Relaxed structures from a DFT study of a neutral B atom on Ga's site in clean GaN(10-10)

They can include metastable forms and reference structures, such as a clean host or a free molecule. Learned potentials proposed many of the starting structures, and made any amorphous part.

A slab (BGa79H16N80), relaxed in r2SCAN+rVV10 with the first 48 atoms held:
176
Lattice="12.7076 0 0 0 10.3482 0 0 0 25" pbc="T T F"
H 0 4.658 6
H 3.177 4.658 6
H 6.354 4.658 6
H 9.531 4.658 6
H 0 9.832 6
H 3.177 9.832 6
H 6.354 9.832 6
H 9.531 9.832 6
H 0 2.281 6.529
H 3.177 2.281 6.529
H 6.354 2.281 6.529
H 9.531 2.281 6.529
H 0 7.455 6.529
H 3.177 7.455 6.529
H 6.354 7.455 6.529
H 9.531 7.455 6.529
Ga 0 0 7.483
Ga 3.177 0 7.483
Ga 6.354 0 7.483
Ga 9.531 0 7.483
N 0 1.949 7.483
N 3.177 1.949 7.483
N 6.354 1.949 7.483
N 9.531 1.949 7.483
Ga 0 5.174 7.483
Ga 3.177 5.174 7.483
Ga 6.354 5.174 7.483
Ga 9.531 5.174 7.483
N 0 7.123 7.483
N 3.177 7.123 7.483
N 6.354 7.123 7.483
N 9.531 7.123 7.483
Ga 1.589 2.587 8.4
Ga 4.765 2.587 8.4
Ga 7.942 2.587 8.4
Ga 11.119 2.587 8.4
N 1.589 4.536 8.4
N 4.765 4.536 8.4
N 7.942 4.536 8.4
N 11.119 4.536 8.4
Ga 1.589 7.761 8.4
Ga 4.765 7.761 8.4
Ga 7.942 7.761 8.4
Ga 11.119 7.761 8.4
N 1.589 9.71 8.4
N 4.765 9.71 8.4
N 7.942 9.71 8.4
N 11.119 9.71 8.4
N 1.584 1.93 10.217
N 4.765 1.931 10.217
N 7.947 1.93 10.217
N 11.119 1.931 10.22
Ga 1.585 5.148 10.228
Ga 4.765 5.148 10.228
Ga 7.945 5.148 10.228
Ga 11.119 5.148 10.229
N 1.586 7.105 10.218
N 4.765 7.105 10.218
N 7.945 7.105 10.218
N 11.119 7.106 10.219
Ga 1.586 10.322 10.23
Ga 4.765 10.322 10.229
Ga 7.944 10.322 10.23
Ga 11.119 10.322 10.232
Ga 3.173 2.572 11.139
Ga 6.358 2.572 11.139
N 3.175 4.518 11.15
N 6.356 4.518 11.15
Ga -0.001 7.746 11.149
Ga 3.175 7.746 11.144
Ga 6.355 7.746 11.144
Ga 9.532 7.746 11.149
Ga 9.532 2.571 11.152
Ga 12.706 2.571 11.152
N 9.533 4.518 11.157
N 12.705 4.518 11.157
N 0 9.693 11.162
N 3.176 9.692 11.155
N 6.355 9.692 11.155
N 9.531 9.694 11.162
N 3.17 1.929 12.97
N 6.36 1.929 12.97
N 9.532 1.93 12.991
N 12.706 1.93 12.991
Ga 3.172 5.153 12.98
Ga 6.359 5.153 12.98
Ga 9.535 5.152 12.989
Ga 12.703 5.152 12.989
N -0.001 7.104 12.984
N 3.174 7.104 12.977
N 6.357 7.104 12.977
N 9.532 7.104 12.984
Ga 0 10.326 12.997
Ga 3.175 10.327 12.986
Ga 6.356 10.327 12.986
Ga 9.531 10.326 12.997
Ga 1.591 2.571 13.899
Ga 4.765 2.574 13.863
Ga 7.94 2.571 13.899
Ga 11.119 2.573 13.908
N 1.584 4.517 13.896
N 4.765 4.52 13.879
N 7.947 4.517 13.896
N 11.119 4.519 13.913
Ga 1.589 7.75 13.894
Ga 4.765 7.747 13.882
Ga 7.942 7.75 13.894
Ga 11.119 7.747 13.901
N 1.591 9.695 13.911
N 4.765 9.69 13.894
N 7.939 9.695 13.911
N 11.119 9.694 13.912
N 4.765 1.918 15.686
Ga 1.58 5.148 15.74
Ga 4.765 5.149 15.721
Ga 7.95 5.148 15.74
N 1.59 7.105 15.738
N 4.765 7.104 15.725
N 7.94 7.105 15.738
N 11.119 7.098 15.745
Ga 4.765 10.313 15.741
N 1.603 1.923 15.751
N 7.928 1.923 15.751
N 11.119 1.93 15.759
Ga 11.119 5.141 15.767
Ga 1.597 10.313 15.766
Ga 7.934 10.313 15.766
Ga 11.119 10.319 15.763
Ga 0.014 2.589 16.628
Ga 3.213 2.592 16.59
Ga 6.318 2.592 16.59
Ga 9.517 2.589 16.628
N 3.173 4.524 16.604
N 6.358 4.524 16.604
Ga 0.002 7.758 16.62
Ga 3.184 7.756 16.616
Ga 6.347 7.756 16.616
Ga 9.529 7.758 16.62
N 0.005 4.526 16.663
N 9.525 4.526 16.663
N 0.002 9.696 16.659
N 3.19 9.7 16.672
N 6.341 9.7 16.672
N 9.529 9.696 16.659
N 0.056 1.909 18.525
N 9.474 1.909 18.525
N 3.427 1.98 18.52
N 6.104 1.98 18.52
Ga 3.198 5.052 18.534
Ga 6.333 5.052 18.534
N 3.198 7.015 18.513
N 6.333 7.015 18.513
N 0.014 7.077 18.523
N 9.517 7.077 18.523
Ga 3.241 0.005 18.602
Ga 6.29 0.005 18.602
Ga 0.016 5.118 18.6
Ga 9.514 5.118 18.599
Ga 0.014 10.309 18.583
Ga 9.517 10.309 18.583
B 4.765 2.725 18.832
Ga 1.713 2.697 19.132
Ga 7.818 2.697 19.132
Ga 11.119 2.701 19.143
N 4.765 4.114 19.066
Ga 1.622 7.899 19.129
Ga 4.765 7.875 19.131
Ga 7.909 7.899 19.129
Ga 11.119 7.897 19.141
N 1.627 9.703 19.346
N 7.904 9.703 19.346
N 1.617 4.489 19.376
N 7.914 4.489 19.376
N 11.119 4.498 19.373
N 4.765 9.646 19.425
N 11.119 9.695 19.371

A slab (BGa79H16N80), relaxed in r2SCAN+rVV10 with the first 48 atoms held:
176
Lattice="12.7076 0 0 0 10.3482 0 0 0 25" pbc="T T F"
H 0 4.658 6
H 3.177 4.658 6
H 6.354 4.658 6
H 9.531 4.658 6
H 0 9.832 6
H 3.177 9.832 6
H 6.354 9.832 6
H 9.531 9.832 6
H 0 2.281 6.529
H 3.177 2.281 6.529
H 6.354 2.281 6.529
H 9.531 2.281 6.529
H 0 7.455 6.529
H 3.177 7.455 6.529
H 6.354 7.455 6.529
H 9.531 7.455 6.529
Ga 0 0 7.483
Ga 3.177 0 7.483
Ga 6.354 0 7.483
Ga 9.531 0 7.483
N 0 1.949 7.483
N 3.177 1.949 7.483
N 6.354 1.949 7.483
N 9.531 1.949 7.483
Ga 0 5.174 7.483
Ga 3.177 5.174 7.483
Ga 6.354 5.174 7.483
Ga 9.531 5.174 7.483
N 0 7.123 7.483
N 3.177 7.123 7.483
N 6.354 7.123 7.483
N 9.531 7.123 7.483
Ga 1.589 2.587 8.4
Ga 4.765 2.587 8.4
Ga 7.942 2.587 8.4
Ga 11.119 2.587 8.4
N 1.589 4.536 8.4
N 4.765 4.536 8.4
N 7.942 4.536 8.4
N 11.119 4.536 8.4
Ga 1.589 7.761 8.4
Ga 4.765 7.761 8.4
Ga 7.942 7.761 8.4
Ga 11.119 7.761 8.4
N 1.589 9.71 8.4
N 4.765 9.71 8.4
N 7.942 9.71 8.4
N 11.119 9.71 8.4
N 1.588 1.931 10.216
N 4.766 1.931 10.216
N 7.942 1.93 10.216
N 11.119 1.93 10.216
Ga 1.588 5.148 10.229
Ga 4.766 5.148 10.229
Ga 7.942 5.148 10.23
Ga 11.119 5.148 10.23
N 1.588 7.105 10.218
N 4.766 7.105 10.218
N 7.942 7.105 10.219
N 11.119 7.105 10.219
Ga 1.588 10.322 10.23
Ga 4.766 10.322 10.23
Ga 7.941 10.321 10.231
Ga 11.121 10.321 10.231
Ga -0.001 2.571 11.143
Ga 3.177 2.572 11.141
Ga 6.355 2.571 11.143
Ga 9.531 2.572 11.142
Ga 0 7.746 11.147
Ga 3.177 7.746 11.144
Ga 6.354 7.746 11.147
Ga 9.531 7.745 11.147
N 0 4.519 11.158
N 3.177 4.518 11.154
N 6.354 4.519 11.158
N 9.531 4.519 11.157
N 0.002 9.693 11.162
N 3.177 9.692 11.157
N 6.352 9.693 11.162
N 9.531 9.691 11.154
N 3.177 1.93 12.973
N 6.356 1.928 12.975
N 9.531 1.929 12.974
N 12.706 1.928 12.975
Ga -0.001 5.153 12.991
Ga 3.177 5.152 12.987
Ga 6.355 5.153 12.991
Ga 9.531 5.152 12.991
N 0 7.105 12.983
N 3.177 7.102 12.976
N 6.354 7.105 12.983
N 9.531 7.103 12.983
Ga 0.005 10.325 12.998
Ga 3.177 10.328 12.989
Ga 6.349 10.325 12.998
Ga 9.531 10.326 12.984
Ga 1.587 2.574 13.881
Ga 4.767 2.574 13.881
Ga 7.944 2.573 13.887
Ga 11.117 2.573 13.887
N 1.589 4.521 13.902
N 4.765 4.521 13.902
N 7.943 4.519 13.907
N 11.119 4.519 13.907
Ga 1.592 7.746 13.891
Ga 4.762 7.746 13.891
Ga 7.943 7.747 13.895
Ga 11.119 7.747 13.895
N 1.599 9.691 13.917
N 4.755 9.691 13.917
N 7.945 9.692 13.902
N 11.116 9.692 13.902
N 1.576 1.923 15.713
N 4.778 1.923 15.714
N 7.946 1.928 15.727
N 11.115 1.928 15.727
N 1.603 7.103 15.734
N 4.751 7.103 15.734
N 7.943 7.098 15.742
N 11.118 7.098 15.742
Ga 7.948 10.319 15.749
Ga 11.114 10.319 15.749
Ga 1.6 5.137 15.756
Ga 4.754 5.137 15.756
Ga 7.943 5.142 15.759
Ga 11.118 5.142 15.759
Ga 1.599 10.319 15.771
Ga 4.755 10.319 15.771
Ga 3.177 2.534 16.591
Ga 6.356 2.599 16.595
Ga 9.531 2.585 16.612
Ga 12.705 2.599 16.595
Ga 0.007 7.748 16.607
Ga 6.347 7.748 16.607
Ga 3.177 7.793 16.617
Ga 9.531 7.765 16.617
N 6.359 9.681 16.621
N 12.703 9.681 16.621
N 0.004 4.535 16.658
N 3.177 4.48 16.651
N 6.35 4.535 16.658
N 9.531 4.523 16.664
N 9.531 9.701 16.667
N 3.177 9.763 16.768
N 3.177 1.632 18.426
B 3.177 10.284 18.415
N 6.368 1.893 18.468
N 9.531 1.905 18.513
N 12.693 1.893 18.468
N 3.177 7.025 18.484
N 0.052 7.09 18.535
N 6.301 7.09 18.535
N 9.531 7.091 18.519
Ga 0.073 10.315 18.512
Ga 6.281 10.315 18.512
Ga 0.04 5.111 18.604
Ga 3.177 5.08 18.583
Ga 6.314 5.111 18.604
Ga 9.531 5.138 18.594
Ga 9.531 10.306 18.6
Ga 1.64 2.58 19.081
Ga 4.714 2.58 19.081
Ga 7.933 2.725 19.131
Ga 11.129 2.725 19.131
Ga 7.918 7.894 19.136
Ga 11.144 7.894 19.136
Ga 1.658 7.976 19.065
Ga 4.696 7.976 19.065
N 1.846 9.79 19.059
N 4.508 9.79 19.059
N 1.612 4.379 19.345
N 4.742 4.379 19.345
N 7.93 4.521 19.379
N 11.131 4.521 19.379
N 7.88 9.694 19.353
N 11.181 9.694 19.353

A slab (BGa79H16N80), relaxed in r2SCAN+rVV10 with the first 48 atoms held:
176
Lattice="12.7076 0 0 0 10.3482 0 0 0 25" pbc="T T F"
H 0 4.658 6
H 3.177 4.658 6
H 6.354 4.658 6
H 9.531 4.658 6
H 0 9.832 6
H 3.177 9.832 6
H 6.354 9.832 6
H 9.531 9.832 6
H 0 2.281 6.529
H 3.177 2.281 6.529
H 6.354 2.281 6.529
H 9.531 2.281 6.529
H 0 7.455 6.529
H 3.177 7.455 6.529
H 6.354 7.455 6.529
H 9.531 7.455 6.529
Ga 0 0 7.483
Ga 3.177 0 7.483
Ga 6.354 0 7.483
Ga 9.531 0 7.483
N 0 1.949 7.483
N 3.177 1.949 7.483
N 6.354 1.949 7.483
N 9.531 1.949 7.483
Ga 0 5.174 7.483
Ga 3.177 5.174 7.483
Ga 6.354 5.174 7.483
Ga 9.531 5.174 7.483
N 0 7.123 7.483
N 3.177 7.123 7.483
N 6.354 7.123 7.483
N 9.531 7.123 7.483
Ga 1.589 2.587 8.4
Ga 4.765 2.587 8.4
Ga 7.942 2.587 8.4
Ga 11.119 2.587 8.4
N 1.589 4.536 8.4
N 4.765 4.536 8.4
N 7.942 4.536 8.4
N 11.119 4.536 8.4
Ga 1.589 7.761 8.4
Ga 4.765 7.761 8.4
Ga 7.942 7.761 8.4
Ga 11.119 7.761 8.4
N 1.589 9.71 8.4
N 4.765 9.71 8.4
N 7.942 9.71 8.4
N 11.119 9.71 8.4
N 1.588 1.931 10.216
N 4.766 1.931 10.216
N 7.936 1.933 10.225
N 11.125 1.933 10.225
Ga 1.587 5.148 10.227
Ga 4.767 5.148 10.227
Ga 7.941 5.147 10.229
Ga 11.12 5.147 10.229
N 1.587 7.105 10.216
N 4.766 7.105 10.216
N 7.941 7.105 10.218
N 11.121 7.105 10.218
Ga 1.589 10.323 10.228
Ga 4.765 10.323 10.228
Ga 7.941 10.323 10.23
Ga 11.121 10.323 10.23
Ga 3.177 2.573 11.139
Ga 9.531 2.572 11.145
N 3.177 4.519 11.149
Ga 0.001 7.747 11.145
Ga 3.177 7.745 11.14
Ga 6.352 7.747 11.145
Ga 9.531 7.746 11.142
Ga 0.01 2.57 11.161
Ga 6.344 2.57 11.161
N 0.001 4.517 11.156
N 6.353 4.517 11.156
N 9.531 4.518 11.154
N 0.002 9.695 11.158
N 3.177 9.69 11.15
N 6.352 9.695 11.158
N 9.531 9.693 11.152
N 0.029 1.931 13.01
N 3.177 1.918 12.96
N 6.325 1.931 13.01
N 9.531 1.931 12.981
Ga 0.004 5.152 12.987
Ga 3.177 5.158 12.977
Ga 6.35 5.152 12.987
Ga 9.531 5.152 12.985
N 0.004 7.105 12.978
N 3.177 7.109 12.974
N 6.35 7.105 12.978
N 9.531 7.103 12.976
Ga 0.007 10.326 12.992
Ga 3.177 10.319 12.98
Ga 6.347 10.326 12.992
Ga 9.531 10.327 12.984
Ga 1.637 2.575 13.92
Ga 4.717 2.575 13.92
Ga 7.934 2.575 13.885
Ga 11.127 2.575 13.885
N 1.593 4.514 13.885
N 4.76 4.514 13.885
N 7.941 4.52 13.896
N 11.121 4.52 13.896
Ga 1.592 7.74 13.897
Ga 4.762 7.74 13.897
Ga 7.941 7.746 13.884
Ga 11.12 7.746 13.884
N 1.593 9.698 13.912
N 4.761 9.698 13.912
N 7.942 9.692 13.893
N 11.119 9.692 13.893
N 7.909 1.927 15.724
N 11.153 1.927 15.724
Ga 1.62 5.062 15.75
Ga 4.734 5.062 15.75
Ga 7.936 5.141 15.746
Ga 11.126 5.141 15.746
N 1.602 7.036 15.725
N 4.752 7.036 15.725
N 7.936 7.102 15.728
N 11.125 7.102 15.728
Ga 7.933 10.315 15.739
Ga 11.129 10.315 15.739
Ga 1.631 0.019 15.751
Ga 4.723 0.019 15.751
N 1.814 2.012 15.819
N 4.539 2.012 15.819
B 3.177 2.587 16.543
Ga 0.064 2.583 16.58
Ga 6.29 2.583 16.58
Ga 9.531 2.583 16.59
N 3.177 4.225 16.6
N 0.005 4.515 16.642
N 6.349 4.515 16.642
N 9.531 4.52 16.639
Ga 3.177 7.731 16.577
Ga 0.022 7.754 16.586
Ga 6.331 7.754 16.586
Ga 9.531 7.764 16.595
N 3.177 9.646 16.611
N 0.027 9.706 16.62
N 6.327 9.706 16.62
N 9.531 9.704 16.638
N 3.177 1.968 18.129
Ga 3.177 0.005 18.462
N 0.001 1.899 18.459
N 6.353 1.899 18.459
N 9.531 1.91 18.483
Ga 3.177 5.086 18.533
N 3.177 7.044 18.461
N 0.014 7.087 18.49
N 6.34 7.086 18.49
N 9.531 7.08 18.489
Ga 0.008 5.136 18.573
Ga 6.346 5.136 18.573
Ga 9.531 5.133 18.57
Ga 0.004 10.309 18.553
Ga 6.35 10.309 18.553
Ga 9.531 10.313 18.568
Ga 1.625 2.72 18.964
Ga 4.729 2.72 18.964
Ga 7.931 2.728 19.104
Ga 11.131 2.728 19.104
Ga 1.61 7.917 19.098
Ga 4.743 7.917 19.098
Ga 7.937 7.898 19.116
Ga 11.124 7.898 19.116
N 1.598 4.488 19.348
N 4.756 4.488 19.348
N 1.617 9.718 19.322
N 4.737 9.718 19.322
N 7.938 4.519 19.364
N 11.124 4.519 19.364
N 7.936 9.691 19.355
N 11.125 9.691 19.355

A slab (BGa79H16N80), relaxed in r2SCAN+rVV10 with the first 48 atoms held:
176
Lattice="12.7076 0 0 0 10.3482 0 0 0 25" pbc="T T F"
H 0 4.658 6
H 3.177 4.658 6
H 6.354 4.658 6
H 9.531 4.658 6
H 0 9.832 6
H 3.177 9.832 6
H 6.354 9.832 6
H 9.531 9.832 6
H 0 2.281 6.529
H 3.177 2.281 6.529
H 6.354 2.281 6.529
H 9.531 2.281 6.529
H 0 7.455 6.529
H 3.177 7.455 6.529
H 6.354 7.455 6.529
H 9.531 7.455 6.529
Ga 0 0 7.483
Ga 3.177 0 7.483
Ga 6.354 0 7.483
Ga 9.531 0 7.483
N 0 1.949 7.483
N 3.177 1.949 7.483
N 6.354 1.949 7.483
N 9.531 1.949 7.483
Ga 0 5.174 7.483
Ga 3.177 5.174 7.483
Ga 6.354 5.174 7.483
Ga 9.531 5.174 7.483
N 0 7.123 7.483
N 3.177 7.123 7.483
N 6.354 7.123 7.483
N 9.531 7.123 7.483
Ga 1.589 2.587 8.4
Ga 4.765 2.587 8.4
Ga 7.942 2.587 8.4
Ga 11.119 2.587 8.4
N 1.589 4.536 8.4
N 4.765 4.536 8.4
N 7.942 4.536 8.4
N 11.119 4.536 8.4
Ga 1.589 7.761 8.4
Ga 4.765 7.761 8.4
Ga 7.942 7.761 8.4
Ga 11.119 7.761 8.4
N 1.589 9.71 8.4
N 4.765 9.71 8.4
N 7.942 9.71 8.4
N 11.119 9.71 8.4
N 1.593 1.928 10.215
N 4.765 1.93 10.215
N 7.938 1.928 10.215
N 11.119 1.93 10.214
Ga 1.592 5.149 10.228
Ga 4.765 5.148 10.227
Ga 7.939 5.149 10.228
Ga 11.119 5.148 10.227
N 1.594 7.107 10.218
N 4.765 7.104 10.214
N 7.937 7.107 10.218
N 11.119 7.104 10.216
Ga 1.602 10.319 10.239
Ga 4.765 10.322 10.235
Ga 7.928 10.319 10.239
Ga 11.119 10.322 10.226
Ga 0.002 2.57 11.136
Ga 3.18 2.57 11.144
Ga 6.351 2.57 11.144
Ga 9.529 2.57 11.136
N 0.002 4.517 11.148
N 9.529 4.517 11.148
Ga 0.002 7.747 11.138
Ga 3.184 7.745 11.148
Ga 6.347 7.745 11.148
Ga 9.529 7.747 11.138
N 0.003 9.692 11.147
N 9.527 9.692 11.147
N 3.179 4.518 11.155
N 6.352 4.518 11.155
N 3.196 9.693 11.193
N 6.335 9.693 11.193
N 0.002 1.93 12.968
N 3.174 1.921 12.97
N 6.357 1.921 12.97
N 9.529 1.93 12.968
Ga 3.193 5.146 12.989
Ga 6.338 5.146 12.989
Ga 0.002 5.151 12.979
Ga 9.529 5.151 12.979
N 0.002 7.101 12.969
N 3.198 7.11 12.982
N 6.333 7.11 12.982
N 9.528 7.101 12.969
Ga 0.006 10.327 12.977
Ga 3.203 10.325 13.042
Ga 6.328 10.325 13.042
Ga 9.525 10.327 12.977
Ga 4.765 2.5 13.904
Ga 1.59 2.577 13.874
Ga 7.941 2.577 13.874
Ga 11.119 2.573 13.874
N 1.592 4.523 13.89
N 4.765 4.46 13.9
N 7.938 4.523 13.89
N 11.119 4.518 13.888
Ga 1.593 7.739 13.874
Ga 7.937 7.739 13.874
Ga 11.119 7.748 13.871
Ga 4.765 7.792 13.918
N 1.59 9.681 13.882
N 7.941 9.681 13.882
N 11.119 9.692 13.877
N 4.766 9.771 14.131
N 4.765 1.652 15.702
N 1.591 1.917 15.708
N 7.94 1.917 15.708
N 11.119 1.926 15.714
Ga 1.61 5.136 15.742
Ga 4.765 5.116 15.729
Ga 7.921 5.136 15.742
Ga 11.119 5.146 15.734
N 1.617 7.11 15.724
N 4.765 7.052 15.701
N 7.914 7.11 15.724
N 11.119 7.104 15.713
Ga 1.662 10.317 15.713
B 4.765 10.305 15.706
Ga 7.868 10.317 15.712
Ga 11.119 10.317 15.719
Ga 3.228 7.815 16.544
Ga 6.302 7.815 16.545
N 3.416 9.782 16.471
N 6.114 9.782 16.471
Ga 3.215 2.502 16.56
Ga 6.316 2.502 16.56
Ga 0.006 2.587 16.578
Ga 9.524 2.587 16.578
N 0.006 4.526 16.629
N 3.195 4.455 16.618
N 6.336 4.455 16.617
N 9.525 4.526 16.629
Ga 0.01 7.763 16.575
Ga 9.52 7.763 16.575
N 0.036 9.702 16.598
N 9.495 9.702 16.598
N 3.19 7.076 18.428
N 6.34 7.076 18.428
N 0.003 1.909 18.47
N 3.19 1.902 18.469
N 6.341 1.902 18.469
N 9.528 1.909 18.47
Ga 3.184 5.123 18.53
Ga 6.347 5.123 18.53
N -0.001 7.077 18.471
N 9.532 7.077 18.471
Ga 0.007 10.314 18.516
Ga 3.238 10.311 18.469
Ga 6.292 10.311 18.469
Ga 9.523 10.314 18.516
Ga 0.001 5.131 18.559
Ga 9.529 5.131 18.558
Ga 1.599 2.722 19.092
Ga 4.765 2.736 19.111
Ga 7.931 2.721 19.092
Ga 11.119 2.722 19.105
Ga 1.604 7.889 19.06
Ga 4.765 7.885 19.102
Ga 7.927 7.888 19.06
Ga 11.119 7.901 19.096
N 1.63 9.687 19.223
N 7.9 9.686 19.222
N 1.597 4.515 19.343
N 7.933 4.515 19.343
N 11.119 9.698 19.315
N 4.765 4.528 19.362
N 11.119 4.514 19.357
N 4.765 9.676 19.357

A slab (BGa79H16N80), relaxed in r2SCAN+rVV10 with the first 48 atoms held:
176
Lattice="12.7076 0 0 0 10.3482 0 0 0 25" pbc="T T F"
H 0 4.658 6
H 3.177 4.658 6
H 6.354 4.658 6
H 9.531 4.658 6
H 0 9.832 6
H 3.177 9.832 6
H 6.354 9.832 6
H 9.531 9.832 6
H 0 2.281 6.529
H 3.177 2.281 6.529
H 6.354 2.281 6.529
H 9.531 2.281 6.529
H 0 7.455 6.529
H 3.177 7.455 6.529
H 6.354 7.455 6.529
H 9.531 7.455 6.529
Ga 0 0 7.483
Ga 3.177 0 7.483
Ga 6.354 0 7.483
Ga 9.531 0 7.483
N 0 1.949 7.483
N 3.177 1.949 7.483
N 6.354 1.949 7.483
N 9.531 1.949 7.483
Ga 0 5.174 7.483
Ga 3.177 5.174 7.483
Ga 6.354 5.174 7.483
Ga 9.531 5.174 7.483
N 0 7.123 7.483
N 3.177 7.123 7.483
N 6.354 7.123 7.483
N 9.531 7.123 7.483
Ga 1.589 2.587 8.4
Ga 4.765 2.587 8.4
Ga 7.942 2.587 8.4
Ga 11.119 2.587 8.4
N 1.589 4.536 8.4
N 4.765 4.536 8.4
N 7.942 4.536 8.4
N 11.119 4.536 8.4
Ga 1.589 7.761 8.4
Ga 4.765 7.761 8.4
Ga 7.942 7.761 8.4
Ga 11.119 7.761 8.4
N 1.589 9.71 8.4
N 4.765 9.71 8.4
N 7.942 9.71 8.4
N 11.119 9.71 8.4
N 1.585 1.919 10.206
N 4.769 1.918 10.206
N 7.942 1.93 10.212
N 11.12 1.93 10.212
Ga 1.605 5.142 10.23
Ga 4.749 5.142 10.23
Ga 7.941 5.147 10.224
Ga 11.121 5.147 10.224
N 1.61 7.114 10.219
N 4.744 7.114 10.219
N 7.941 7.102 10.212
N 11.121 7.102 10.212
Ga 7.938 10.323 10.224
Ga 11.123 10.323 10.224
Ga 1.612 10.316 10.263
Ga 4.742 10.316 10.263
Ga 0.003 2.574 11.128
Ga 6.351 2.574 11.128
Ga 9.531 2.571 11.133
N 0.006 4.522 11.142
N 6.348 4.522 11.142
N 9.531 4.516 11.144
Ga 0.006 7.738 11.129
Ga 6.348 7.738 11.129
Ga 9.531 7.747 11.131
N 0.004 9.68 11.13
N 6.35 9.68 11.13
N 9.531 9.691 11.139
Ga 3.177 2.49 11.157
N 3.177 4.454 11.152
Ga 3.177 7.795 11.172
N 3.177 9.774 11.38
N 3.177 1.649 12.948
N 3.177 7.056 12.947
Ga 0.076 10.325 12.944
B 3.177 10.319 12.945
Ga 6.278 10.325 12.944
N 0.004 1.92 12.951
N 6.349 1.92 12.951
N 9.531 1.926 12.963
Ga 0.021 5.146 12.975
Ga 3.177 5.125 12.962
Ga 6.332 5.146 12.975
Ga 9.531 5.154 12.971
N 0.028 7.111 12.967
N 6.326 7.111 12.967
N 9.531 7.107 12.962
Ga 9.531 10.323 12.965
N 1.822 9.774 13.727
N 4.532 9.774 13.727
Ga 1.624 2.494 13.839
Ga 4.73 2.494 13.839
Ga 1.638 7.796 13.829
Ga 4.716 7.796 13.829
Ga 7.934 2.57 13.858
Ga 11.127 2.57 13.858
N 1.606 4.456 13.865
N 4.748 4.456 13.865
N 7.935 4.519 13.872
N 11.127 4.519 13.872
Ga 7.929 7.747 13.858
Ga 11.132 7.747 13.858
N 7.899 9.695 13.852
N 11.162 9.695 13.852
Ga 1.643 10.318 15.645
Ga 4.711 10.318 15.646
N 1.598 1.918 15.694
N 4.756 1.918 15.694
N 7.939 1.926 15.697
N 11.123 1.926 15.697
Ga 1.595 5.137 15.698
Ga 4.759 5.137 15.698
Ga 7.94 5.143 15.72
Ga 11.122 5.143 15.72
N 1.597 7.106 15.663
N 4.757 7.106 15.663
N 7.94 7.099 15.696
N 11.122 7.099 15.696
Ga 7.929 10.319 15.698
Ga 11.133 10.319 15.698
Ga 0.013 7.76 16.547
Ga 6.341 7.76 16.547
Ga 0.01 2.587 16.558
Ga 3.177 2.592 16.57
Ga 6.344 2.587 16.558
Ga 9.531 2.587 16.563
N 0.009 4.525 16.611
N 3.177 4.529 16.619
N 6.345 4.525 16.611
N 9.531 4.523 16.616
Ga 3.177 7.752 16.563
Ga 9.531 7.762 16.559
N 0.039 9.698 16.552
N 3.177 9.685 16.611
N 6.315 9.698 16.552
N 9.531 9.7 16.585
N 0.005 1.907 18.449
N 6.349 1.907 18.449
N 0.007 7.08 18.445
N 6.347 7.08 18.445
N 3.177 1.907 18.46
N 9.531 1.908 18.455
Ga 0.005 5.134 18.539
Ga 3.177 5.134 18.548
Ga 6.349 5.134 18.539
Ga 9.531 5.133 18.544
N 3.177 7.078 18.458
N 9.531 7.079 18.456
Ga 0.017 10.311 18.5
Ga 3.177 10.31 18.529
Ga 6.337 10.311 18.5
Ga 9.531 10.313 18.512
Ga 1.589 2.725 19.096
Ga 4.765 2.724 19.096
Ga 7.939 2.722 19.086
Ga 11.123 2.723 19.086
Ga 1.589 7.902 19.088
Ga 4.764 7.902 19.088
Ga 7.938 7.899 19.072
Ga 11.124 7.899 19.072
N 1.588 4.516 19.348
N 4.766 4.516 19.348
N 7.939 4.515 19.337
N 11.123 4.515 19.337
N 1.588 9.694 19.329
N 4.765 9.694 19.329
N 7.933 9.693 19.288
N 11.129 9.693 19.288
